Relaxed point defects in Ti3RhN (Cmcm)

Each is one defect in a periodic cell, named by the atoms that it adds and removes. Nearby atoms may have rearranged, and its site needn't be the most stable one. Unless it was free, the lattice is the bulk crystal's, which may come from another functional.

One interstitial He atom (HeN4Rh4Ti12), relaxed in r2SCAN with the lattice free:
21
Lattice="-8.9907 -0.0689 8.2432 -14.9833 -0.0654 8.2447 22.4792 -5.3778 -16.4375" pbc="T T T"
Ti 19.485 -4.938 -14.391
Ti 11.996 -4.129 -8.611
Rh 8.972 -2.826 -6.256
Ti 7.499 -4.978 -6.127
He 4.484 -3.206 -4.157
Ti 2.942 -4.208 -3.571
Ti 6.056 -4.221 -3.586
Rh 1.502 -2.756 -2.002
Ti 0.004 -4.205 -0.365
N 0.002 -0.066 0.004
Ti -1.492 -1.454 0.422
Rh -2.98 -2.898 1.989
Ti -7.492 -1.498 3.66
Ti -4.491 -1.408 3.654
N -5.998 -0.111 4.128
Ti -11.995 -0.672 6.193
Ti -8.98 -0.651 6.175
Rh -10.475 -2.78 6.433
N -11.985 -0.137 8.241
Ti -13.49 -1.521 8.68
N -17.974 -0.154 12.362

One interstitial F atom (FN16Rh16Ti48), relaxed in r2SCAN with the lattice free:
81
Lattice="-5.9692 0 -8.2213 0 0 16.4426 11.9383 10.9729 8.2213" pbc="T T T"
Ti -4.478 1.346 -3.66
Rh 0.003 2.778 -2.06
Ti 2.988 6.854 -0.492
Ti -4.477 1.353 -0.445
Ti -1.486 1.353 -0.445
N 1.504 5.481 -0.017
Ti -0.002 4.087 0.439
Ti 4.482 9.577 0.444
Ti -2.981 0.516 2.051
Ti -0.001 0.514 2.051
Rh 1.454 2.6 2.051
Rh -1.494 2.67 2.051
F 2.988 4.976 2.051
Ti 1.358 6.077 2.051
Ti 4.618 6.077 2.051
Rh 2.988 8.162 2.051
Ti -0.002 4.087 3.664
Ti 4.482 9.577 3.658
Ti 7.467 9.58 3.667
Ti 2.988 4 3.844
N 1.504 5.481 4.119
N 4.471 5.481 4.119
N 5.971 10.951 4.109
Ti -4.477 1.353 4.547
Ti -1.486 1.353 4.547
Ti 5.977 6.844 4.553
Ti 2.988 6.854 4.594
Rh 0.003 2.778 6.162
Rh 2.988 2.774 6.159
Ti 1.484 4.944 6.18
Ti 4.492 4.944 6.18
Rh 4.483 8.272 6.171
Rh 7.462 8.272 6.153
Ti 5.972 10.415 6.162
Ti 8.957 10.417 6.17
Ti -4.478 1.346 7.762
Ti -1.485 1.346 7.762
Ti 2.988 6.848 7.776
Ti 5.967 6.844 7.77
N 1.502 5.467 8.22
N 4.473 5.467 8.22
N 5.974 10.951 8.214
N 8.957 10.952 8.221
Ti 0.009 4.087 8.66
Ti 2.988 4.093 8.674
Ti 4.478 9.58 8.657
Ti 7.463 9.577 8.666
Ti -2.981 0.518 10.272
Ti 0.008 0.514 10.272
Rh -1.447 2.6 10.272
Rh 1.5 2.67 10.272
Ti 1.497 6.002 10.272
Ti 4.478 6.002 10.272
Rh 2.988 8.16 10.272
Rh 5.949 8.187 10.272
Ti 0.009 4.087 11.885
Ti 2.988 4.093 11.871
Ti 4.478 9.58 11.888
Ti 7.463 9.577 11.879
N 1.502 5.467 12.324
N 4.473 5.467 12.324
N 5.974 10.951 12.33
N 8.957 10.952 12.324
Ti -1.485 1.346 12.782
Ti 2.988 6.848 12.768
Ti 5.967 6.844 12.774
Rh 2.988 2.774 14.386
Ti 1.484 4.944 14.364
Ti 4.492 4.944 14.364
Rh 4.483 8.272 14.374
Rh 7.462 8.272 14.392
Ti 5.972 10.415 14.383
Ti 8.957 10.417 14.375
Ti 5.977 6.844 15.992
N 4.471 5.481 16.426
N 5.971 10.951 16.436
N 8.957 10.953 16.435
Ti 2.988 4 16.701
Ti 7.467 9.58 16.878
Rh 5.996 8.187 18.494
N 8.957 10.953 20.552

One interstitial O atom (N16ORh16Ti48), relaxed in r2SCAN with the lattice free:
81
Lattice="-5.9708 -0.0327 -8.1812 0 0.0654 16.3623 11.9415 11.0398 8.2247" pbc="T T T"
Rh 0.027 2.803 -2.024
Ti -1.491 1.39 -0.444
Ti 2.986 6.898 -0.394
N -2.985 0.008 -0.008
N 1.486 5.528 0.058
Ti -0.031 4.148 0.502
Ti -2.985 0.538 2.041
Ti -0.014 0.526 2.027
Rh -1.506 2.706 2.079
Ti 1.489 6.053 2.094
Ti 4.483 6.053 2.094
Rh 2.986 8.204 2.085
Rh 1.399 2.762 2.217
Ti 0.002 4.149 3.716
Ti 2.986 4.186 3.717
Ti 4.483 9.634 3.679
Ti 7.47 9.652 3.68
N 1.489 5.542 4.147
N 4.483 5.542 4.147
N 5.975 11.019 4.129
Ti -4.474 1.371 4.528
Ti -1.496 1.371 4.528
Ti 1.488 1.409 4.513
Ti 2.986 6.924 4.586
Ti 5.972 6.918 4.581
Rh 2.986 2.842 6.147
Rh -0.027 2.836 6.157
Ti 1.494 4.998 6.188
Ti 4.477 4.998 6.188
Rh 4.487 8.335 6.175
Rh 7.47 8.353 6.179
Ti 5.986 10.485 6.173
Ti 8.956 10.517 6.166
Ti -4.482 1.359 7.729
Ti -1.489 1.359 7.729
Ti 1.492 1.423 7.737
Ti 2.986 6.908 7.777
Ti 5.97 6.922 7.788
N 1.497 5.545 8.23
N 4.474 5.545 8.23
N 5.982 11.021 8.213
O -2.985 2.254 8.635
Ti 0.031 4.181 8.683
Ti 2.986 4.157 8.689
Ti 4.491 9.63 8.679
Ti 7.474 9.664 8.66
Ti 10.439 9.664 8.66
Ti -2.985 0.601 10.182
Ti 0.014 0.559 10.208
Rh 1.507 2.739 10.26
Ti 1.498 6.088 10.279
Ti 4.474 6.088 10.279
Rh 2.986 8.227 10.284
Rh 5.977 8.234 10.279
Rh -1.398 2.794 10.398
Ti -0.001 4.182 11.897
Ti 2.986 4.178 11.931
Ti 7.459 9.666 11.86
N -2.985 0.065 12.24
N 1.5 5.581 12.325
N 4.471 5.581 12.325
N 8.956 11.04 12.306
N 5.968 11.052 12.31
Ti -1.487 1.442 12.694
Ti 2.986 6.966 12.762
Ti 5.97 6.951 12.763
Rh 2.986 2.925 14.146
Ti 8.956 10.493 14.35
Ti 1.487 5.067 14.373
Ti 4.484 5.067 14.373
Rh 4.472 8.386 14.36
Rh 7.455 8.368 14.356
Ti 5.956 10.517 14.354
Ti 5.972 6.955 15.969
N 4.485 5.594 16.421
N 8.956 10.903 16.353
N 5.96 11.054 16.394
Ti 2.986 4.218 16.802
Ti 7.451 9.663 16.86
Rh 5.965 8.267 18.46
Ti 10.443 9.718 20.042

One interstitial H atom (HN16Rh16Ti48), relaxed in r2SCAN with the lattice free:
81
Lattice="-5.9594 0 -8.2027 0 0 16.4054 11.9188 10.9554 8.2027" pbc="T T T"
N -2.992 0.006 -4.108
H -4.479 0.513 -2.055
Rh -0.009 2.806 -2.055
Ti 2.97 6.859 -0.451
Ti -1.501 1.384 -0.449
N -2.992 0.006 -0.002
N -0.009 0.01 -0.005
N 1.48 5.485 -0.005
Ti -0.011 4.111 0.44
Ti -0.01 0.541 2.041
Rh -1.499 2.687 2.046
Rh 1.48 2.686 2.045
Ti 1.48 6.02 2.044
Ti 4.46 6.021 2.046
Ti -2.989 0.541 2.052
Rh 2.972 8.164 2.051
Ti -0.009 4.111 3.648
Ti 2.97 4.111 3.648
Ti 7.44 9.578 3.636
N -2.99 0.01 4.098
N -0.007 0.006 4.095
N 1.48 5.484 4.096
N 4.459 5.485 4.097
Ti -1.498 1.384 4.542
Ti 1.48 1.398 4.494
Ti 2.97 6.859 4.543
Ti 5.95 6.859 4.544
Rh -0.019 2.821 6.148
Rh 2.98 2.821 6.148
Ti 4.458 4.949 6.148
Ti 1.48 4.951 6.148
Rh 4.46 8.274 6.148
Rh 7.44 8.28 6.148
Ti 5.919 10.405 6.148
Ti 8.961 10.405 6.148
Ti -1.498 1.384 7.754
Ti 1.48 1.398 7.801
Ti 2.97 6.859 7.753
Ti 5.95 6.859 7.752
N -2.99 0.01 8.197
N -0.007 0.006 8.201
N 1.48 5.484 8.199
N 4.459 5.485 8.199
Ti -0.009 4.111 8.647
Ti 2.97 4.111 8.647
Ti 10.421 9.587 8.642
Ti 7.44 9.578 8.66
Ti -2.989 0.541 10.243
Rh -1.499 2.687 10.249
Ti 4.46 6.021 10.249
Rh 2.972 8.164 10.244
Ti -0.01 0.541 10.255
Rh 1.48 2.686 10.251
Ti 1.48 6.02 10.251
Rh 5.948 8.164 10.254
Ti -0.011 4.111 11.856
Ti 2.971 4.111 11.856
Ti 7.44 9.589 11.857
Ti 10.418 9.587 11.856
N -0.009 0.01 12.301
N 1.48 5.485 12.301
N 4.461 5.485 12.299
Ti -1.501 1.384 12.744
Ti 1.48 1.386 12.748
Ti 2.97 6.859 12.747
Ti 5.95 6.859 12.745
Rh 2.97 2.806 14.351
Ti 1.48 4.949 14.351
Ti 4.462 4.949 14.351
Rh 4.46 8.274 14.351
Rh 7.44 8.285 14.351
Ti 5.95 10.432 14.351
Ti 8.93 10.432 14.351
Ti 1.48 1.386 15.953
Ti 5.95 6.859 15.956
N 4.461 5.485 16.402
Ti 2.971 4.111 16.845
Ti 7.44 9.589 16.844
Ti 10.418 9.587 16.845
Rh 5.948 8.164 18.447
Ti 10.421 9.587 20.059

One interstitial B atom (BN16Rh16Ti48), relaxed in r2SCAN with the lattice free:
81
Lattice="-5.9686 -0.0186 -8.1955 0 0.0371 16.391 11.9373 11.0326 8.2202" pbc="T T T"
N -5.956 -0.005 -4.113
Ti -4.462 1.35 -3.681
Rh 0.018 2.827 -2.071
Ti -1.463 1.399 -0.465
Ti -4.462 1.236 -0.371
Ti 2.99 6.903 -0.428
N 1.506 5.517 0.015
Ti 0.009 4.139 0.465
Ti 4.502 9.652 0.456
Ti -2.963 0.533 2.041
Ti 0.018 0.57 2.035
Rh -1.493 2.725 2.049
Rh 1.506 2.725 2.066
Ti 1.506 6.053 2.064
Ti 4.489 6.07 2.068
Rh 3 8.216 2.068
Ti 0.011 4.159 3.699
Ti 3.001 4.159 3.699
Ti 7.475 9.647 3.663
Ti 4.491 9.652 3.663
N -5.948 0.013 4.087
N -2.977 0.013 4.087
N 1.506 5.561 4.102
N 4.492 5.552 4.114
Ti -1.483 1.388 4.5
Ti 3.005 6.95 4.539
Ti 5.985 6.923 4.563
Rh -0.048 2.856 6.043
Rh 3.061 2.856 6.043
Ti 4.486 5.031 6.166
Ti 1.506 5.171 6.184
Rh 7.475 8.344 6.16
Rh 4.499 8.359 6.154
Ti 5.975 10.495 6.157
Ti 8.975 10.495 6.157
B 1.506 3.28 7.298
Ti -1.493 1.418 7.73
Ti 5.991 6.921 7.768
Ti 3.013 6.977 7.785
N -2.974 0.045 8.182
N 4.494 5.557 8.212
N 5.946 11.008 8.216
N 9.004 11.008 8.216
N 1.506 5.706 8.275
Ti 0.044 4.218 8.667
Ti 2.968 4.218 8.667
Ti 7.475 9.634 8.657
Ti -2.975 0.589 10.231
Ti 0.007 0.551 10.237
Rh -1.463 2.744 10.245
Rh 1.506 2.731 10.329
Ti 1.506 6.125 10.281
Ti 4.492 6.088 10.264
Rh 5.982 8.234 10.264
Rh 3.003 8.255 10.271
Ti 0.016 4.178 11.874
Ti 2.996 4.178 11.874
Ti 4.49 9.67 11.859
Ti 7.475 9.67 11.863
N -2.969 0.033 12.278
N 1.506 5.561 12.323
N 4.489 5.57 12.309
Ti -1.474 1.407 12.695
Ti 1.506 1.435 12.679
Ti 5.976 6.969 12.735
Ti 2.996 6.942 12.759
Rh 2.995 2.864 14.32
Rh 4.482 8.377 14.35
Rh 7.475 8.39 14.346
Ti 1.506 5.019 14.364
Ti 4.495 5.05 14.361
Ti 5.989 10.527 14.353
Ti 8.961 10.527 14.353
Ti 1.506 1.45 15.915
Ti 5.968 6.995 15.981
N 0.018 0.064 16.378
N 4.487 5.576 16.408
Ti 10.447 9.689 16.847
Ti 3.003 4.176 16.856
Ti 7.475 9.715 16.854
Rh 5.978 8.273 18.466

One interstitial P atom (N16PRh16Ti48), relaxed in r2SCAN with the lattice free:
81
Lattice="-6.0179 -0.0049 -8.1731 0 0.0099 16.3461 12.0359 11.0607 8.1797" pbc="T T T"
Ti -4.512 1.141 -3.786
Rh -2.542 2.909 -1.897
Ti -1.466 1.333 -0.404
Ti 2.997 6.941 -0.439
N -3.011 0.025 -0.047
N 1.506 5.538 -0.014
Ti -0.001 4.146 0.386
Rh 1.506 2.704 1.949
Ti 0.002 0.514 2.013
Ti -3.021 0.569 2.006
Ti 1.506 6.075 2.018
Ti 4.509 6.07 2.04
Rh 3.002 8.248 2.004
Rh -1.487 2.721 2.056
Ti 0.02 4.198 3.641
Ti 2.992 4.198 3.641
Ti 7.524 9.618 3.607
N 1.506 5.675 4.019
N 4.515 5.569 4.07
N 5.963 10.994 4.065
Ti -4.512 1.383 4.522
Ti -1.555 1.351 4.506
Ti 6.029 6.936 4.51
Ti 3.02 6.985 4.479
P 1.506 3.138 5.421
Ti 4.546 5.143 6.127
Ti 1.506 5.305 6.14
Rh 4.526 8.366 6.127
Rh 7.524 8.358 6.129
Ti 6.004 10.481 6.106
Ti 9.043 10.481 6.106
Rh -0.465 2.913 6.276
Ti -4.512 1.384 7.724
Ti 1.506 1.409 7.654
Ti 6.032 6.946 7.734
Ti -1.541 1.338 7.769
Ti 3.027 6.982 7.776
N 0.004 0.03 8.126
N 1.506 5.576 8.198
N 4.524 5.586 8.185
Ti -0.018 4.173 8.602
Ti 3.029 4.173 8.602
Ti 4.525 9.675 8.605
Ti 7.524 9.716 8.592
Ti 10.522 9.675 8.605
Ti -3.009 0.519 10.186
Ti 0.014 0.574 10.179
Rh -1.519 2.726 10.229
Rh 1.506 2.745 10.188
Ti 1.506 6.061 10.221
Ti 4.521 6.075 10.213
Rh 3.018 8.235 10.192
Rh 6.027 8.253 10.177
Ti -0.007 4.154 11.843
Ti 3.018 4.154 11.843
Ti 4.537 9.668 11.784
Ti 7.524 9.702 11.78
Ti 10.51 9.668 11.784
N 1.506 5.553 12.249
N 4.514 5.574 12.243
N 6.031 11.05 12.234
N 9.016 11.05 12.234
Ti -1.452 1.356 12.679
Ti 3 6.941 12.683
Ti 6.009 6.99 12.652
Rh 0.115 2.841 14.266
Rh 2.896 2.841 14.266
Ti 1.506 5.046 14.292
Ti 4.483 5.148 14.3
Rh 4.503 8.37 14.3
Rh 7.524 8.375 14.301
Ti 6.032 10.496 14.287
Ti 9.015 10.496 14.287
Ti 6.002 6.987 15.949
N 6.039 11.03 16.329
N 9.008 11.03 16.329
N 4.505 5.591 16.358
Ti 3.012 4.156 16.732
Ti 7.524 9.671 16.769
Rh 6.011 8.24 18.365
N 9.084 11.003 20.411
